Relaxed structures: I4/mmm Pt2Si(100) on P63/mmc CuAlO2(10-10)

3 cells of Pt2Si(100) on 2 of CuAlO2(10-10), with [001] along [1-210]; the film is strained by −4.4% and −4.8% in the plane and +5.9% along its normal. The learned potential PET-MAD placed the film on the substrate, for up to three pairs of terminations. DFT then relaxed up to 6 Å on each side of the interface, with the rest of the substrate held and the rest of the film rigid, and the same atoms of each slab alone.

The interface (32 Al, 32 Cu, 64 O, 36 Pt and 18 Si atoms), relaxed in r2SCAN+rVV10:
182
Lattice="5.667 0 0 0 11.297 0 0 0 44.8" pbc="T T F"
O 0 0.961 6.799
O 2.833 0.961 6.799
Cu 0 2.819 6.77
Cu 2.834 2.819 6.77
O 2.831 4.678 6.801
O 5.665 4.678 6.801
Al 1.416 0.203 7.618
Al 4.25 0.203 7.618
Al 1.415 5.437 7.617
Al 4.249 5.437 7.617
O 2.831 6.596 8.327
O 5.665 6.596 8.327
O 2.833 10.343 8.329
O 5.666 10.343 8.329
Cu 2.831 8.469 8.428
Cu 5.665 8.469 8.428
O 1.417 0.965 9.305
O 4.251 0.965 9.305
Cu 1.416 2.822 9.303
Cu 4.249 2.822 9.303
O 1.416 4.679 9.306
O 4.249 4.679 9.306
Al 2.833 5.67 10.063
Al 5.666 5.67 10.063
Al 0 11.273 10.064
Al 2.833 11.273 10.064
O 1.416 6.624 10.877
O 4.25 6.624 10.877
Cu 1.418 8.472 10.868
Cu 4.251 8.472 10.868
O 1.417 10.319 10.878
O 4.251 10.319 10.878
O 0 0.956 11.709
O 2.834 0.956 11.709
Cu 0.001 2.824 11.706
Cu 2.834 2.824 11.706
O 2.833 4.691 11.709
O 5.666 4.691 11.709
Al 1.417 0 12.526
Al 4.25 0 12.526
Al 1.417 5.649 12.526
Al 4.25 5.649 12.526
O 0 6.611 13.344
O 2.834 6.611 13.344
Cu 0 8.473 13.344
Cu 2.834 8.473 13.344
O 0 10.334 13.344
O 2.834 10.334 13.344
O 1.417 0.963 14.162
O 4.25 0.963 14.162
Cu 1.417 2.824 14.162
Cu 4.25 2.824 14.162
O 1.417 4.686 14.162
O 4.25 4.686 14.162
Al 0 0 14.98
Al 2.834 0 14.98
Al 0 5.649 14.98
Al 2.834 5.649 14.98
O 1.417 6.611 15.798
O 4.25 6.611 15.798
Cu 1.417 8.473 15.798
Cu 4.25 8.473 15.798
O 1.417 10.334 15.798
O 4.25 10.334 15.798
O 0 0.963 16.616
O 2.834 0.963 16.616
Cu 0 2.824 16.616
Cu 2.834 2.824 16.616
O 0 4.686 16.616
O 2.834 4.686 16.616
Al 1.417 0 17.434
Al 4.25 0 17.434
Al 1.417 5.649 17.434
Al 4.25 5.649 17.434
O 0 6.611 18.252
O 2.834 6.611 18.252
Cu 0 8.473 18.252
Cu 2.834 8.473 18.252
O 0 10.334 18.252
O 2.834 10.334 18.252
O 1.417 0.963 19.07
O 4.25 0.963 19.07
Cu 1.417 2.824 19.07
Cu 4.25 2.824 19.07
O 1.417 4.686 19.07
O 4.25 4.686 19.07
Al 0 0 19.888
Al 2.834 0 19.888
Al 0 5.649 19.888
Al 2.834 5.649 19.888
O 1.417 6.614 20.704
O 4.25 6.614 20.704
Cu 1.417 8.473 20.701
Cu 4.25 8.473 20.7
O 1.417 10.331 20.704
O 4.25 10.331 20.704
O 0 0.969 21.528
O 2.833 0.969 21.527
Cu 2.834 2.825 21.534
Cu 5.666 2.825 21.534
O 0 4.681 21.528
O 2.833 4.681 21.528
Al 1.417 0.003 22.343
Al 1.416 5.647 22.343
Al 4.25 0.011 22.352
Al 4.25 5.638 22.353
O 2.842 6.604 23.14
O 5.658 6.605 23.141
Cu 0.005 8.474 23.116
Cu 2.828 8.473 23.115
O 2.842 10.342 23.141
O 5.658 10.343 23.141
O 1.416 0.986 24.001
O 4.25 0.968 24.042
Cu 1.416 2.825 23.967
Cu 4.25 2.825 23.996
O 1.416 4.663 24.001
O 4.25 4.682 24.043
Al 0.041 5.66 24.82
Al 2.791 5.661 24.819
Al 0.041 11.287 24.82
Al 2.791 11.286 24.819
Cu 4.249 8.474 25.315
O 4.249 6.627 25.535
O 1.416 6.655 25.465
Cu 1.416 8.474 25.518
O 1.416 10.292 25.465
O 4.249 10.321 25.535
Si 4.248 6.528 27.328
Si 4.248 10.421 27.328
Pt 0.01 1.002 27.452
Pt 2.814 0.999 27.453
Si 4.243 2.826 27.482
Pt 0.01 4.65 27.453
Pt 2.814 4.653 27.454
Pt 2.86 8.474 27.72
Pt 5.637 8.474 27.718
Si 1.41 0.962 29.51
Si 1.41 4.689 29.511
Pt 2.858 2.826 29.68
Pt 5.628 2.826 29.68
Pt 2.858 6.538 29.658
Pt 5.629 6.538 29.658
Si 1.411 8.474 29.683
Pt 2.858 10.411 29.658
Pt 5.629 10.411 29.658
Pt 0.031 0.946 31.748
Pt 2.788 0.946 31.748
Si 4.243 2.826 31.739
Pt 0.031 4.705 31.748
Pt 2.788 4.705 31.748
Si 4.243 6.577 31.709
Pt 0.016 8.474 31.741
Pt 2.804 8.474 31.741
Si 4.243 10.371 31.709
Pt 2.863 2.825 33.83
Pt 5.622 2.826 33.829
Pt 2.863 6.591 33.83
Pt 5.622 6.592 33.829
Pt 2.863 10.356 33.83
Pt 5.622 10.357 33.829
Si 1.41 0.943 33.858
Si 1.41 4.708 33.858
Si 1.41 8.474 33.858
Pt 0.02 0.941 35.892
Pt 2.799 0.941 35.892
Pt 0.02 4.707 35.892
Pt 2.799 4.707 35.892
Pt 0.02 8.472 35.892
Pt 2.799 8.473 35.892
Si 4.244 2.824 36.029
Si 4.244 6.59 36.029
Si 4.244 10.355 36.029
Pt 0.003 2.822 37.999
Pt 2.837 2.822 38.005
Pt 0.003 6.588 37.999
Pt 2.837 6.588 38.005
Pt 0.003 10.353 37.999
Pt 2.837 10.354 38.005
Si 1.418 0.941 38.059
Si 1.418 4.707 38.059
Si 1.418 8.472 38.059

The strained slab of I4/mmm Pt2Si(100) alone (36 Pt and 18 Si atoms), relaxed in r2SCAN+rVV10:
54
Lattice="5.667 0 0 0 11.297 0 0 0 24" pbc="T T F"
Si 4.242 2.827 6.644
Si 4.242 6.593 6.644
Si 4.242 10.358 6.644
Pt 2.841 0.944 6.784
Pt 5.643 0.944 6.784
Pt 2.841 4.71 6.784
Pt 5.643 4.71 6.784
Pt 2.841 8.476 6.784
Pt 5.643 8.476 6.784
Si 1.408 0.944 8.758
Si 1.408 4.71 8.758
Si 1.408 8.476 8.758
Pt 2.853 2.827 8.862
Pt 5.63 2.827 8.862
Pt 2.853 6.593 8.862
Pt 5.63 6.593 8.862
Pt 2.853 10.358 8.862
Pt 5.63 10.358 8.862
Pt 0.025 0.944 10.937
Pt 2.79 0.944 10.937
Si 4.241 2.827 10.918
Pt 0.025 4.71 10.937
Pt 2.79 4.71 10.937
Si 4.241 6.593 10.918
Pt 0.025 8.476 10.937
Pt 2.79 8.475 10.937
Si 4.241 10.358 10.918
Pt 2.861 2.826 13.023
Pt 5.62 2.828 13.023
Pt 2.861 6.592 13.023
Pt 5.62 6.593 13.023
Pt 2.861 10.358 13.023
Pt 5.62 10.359 13.023
Si 1.407 0.944 13.052
Si 1.407 4.71 13.052
Si 1.407 8.476 13.052
Pt 0.018 0.942 15.086
Pt 2.796 0.943 15.085
Pt 0.018 4.708 15.086
Pt 2.796 4.708 15.085
Pt 0.018 8.473 15.086
Pt 2.796 8.474 15.085
Si 4.242 2.825 15.223
Si 4.242 6.591 15.223
Si 4.242 10.357 15.223
Pt 0.001 2.823 17.193
Pt 2.834 2.824 17.199
Pt 0.001 6.589 17.193
Pt 2.834 6.59 17.199
Pt 0.001 10.355 17.193
Pt 2.834 10.355 17.199
Si 1.416 0.942 17.253
Si 1.416 4.708 17.253
Si 1.416 8.474 17.253
